Relaxed crystal structures

Zr5VC3 (C2/m), relaxed in r2SCAN:
{"group": "C2/m", "cell": {"a": 10.023, "b": 7.809, "c": 8.149, "beta": 113.76}, "sites": [["Zr", "4g", 0, 0.2947, 0], ["Zr", "4i", 0.2313, 0, 0.0326], ["Zr", "4i", 0.4417, 0, 0.6399], ["Zr", "8j", 0.1678, 0.2027, 0.6609], ["V", "4i", 0.094, 0, 0.2977], ["C", "2a", 0, 0, 0], ["C", "2c", 0, 0, 0.5], ["C", "4i", 0.3158, 0, 0.3352], ["C", "4i", 0.3333, 0, 0.8304]]}

Zr5NbC3 (C2/m), relaxed in r2SCAN:
{"group": "C2/m", "cell": {"a": 10.172, "b": 7.799, "c": 8.311, "beta": 114.67}, "sites": [["Zr", "4g", 0, 0.2968, 0], ["Zr", "4i", 0.2315, 0, 0.0294], ["Zr", "4i", 0.4352, 0, 0.636], ["Zr", "8j", 0.1684, 0.2029, 0.6647], ["Nb", "4i", 0.0953, 0, 0.2978], ["C", "2a", 0, 0, 0], ["C", "2c", 0, 0, 0.5], ["C", "4i", 0.3257, 0, 0.3327], ["C", "4i", 0.3338, 0, 0.8327]]}

Hf5VC3 (C2/m), relaxed in r2SCAN:
{"group": "C2/m", "cell": {"a": 9.881, "b": 7.669, "c": 8.045, "beta": 113.87}, "sites": [["Hf", "4g", 0, 0.2948, 0], ["Hf", "4i", 0.2321, 0, 0.0333], ["Hf", "4i", 0.4399, 0, 0.6393], ["Hf", "8j", 0.1674, 0.2033, 0.6618], ["V", "4i", 0.0953, 0, 0.2995], ["C", "2a", 0, 0, 0], ["C", "2c", 0, 0, 0.5], ["C", "4i", 0.3203, 0, 0.3355], ["C", "4i", 0.3324, 0, 0.8308]]}

Hf2C (P42/mnm), relaxed in r2SCAN:
{"group": "P4_2/mnm", "cell": {"a": 5.405, "c": 3.354}, "sites": [["C", "2a", 0, 0, 0], ["Hf", "4f", 0.2974, 0.2974, 0]]}
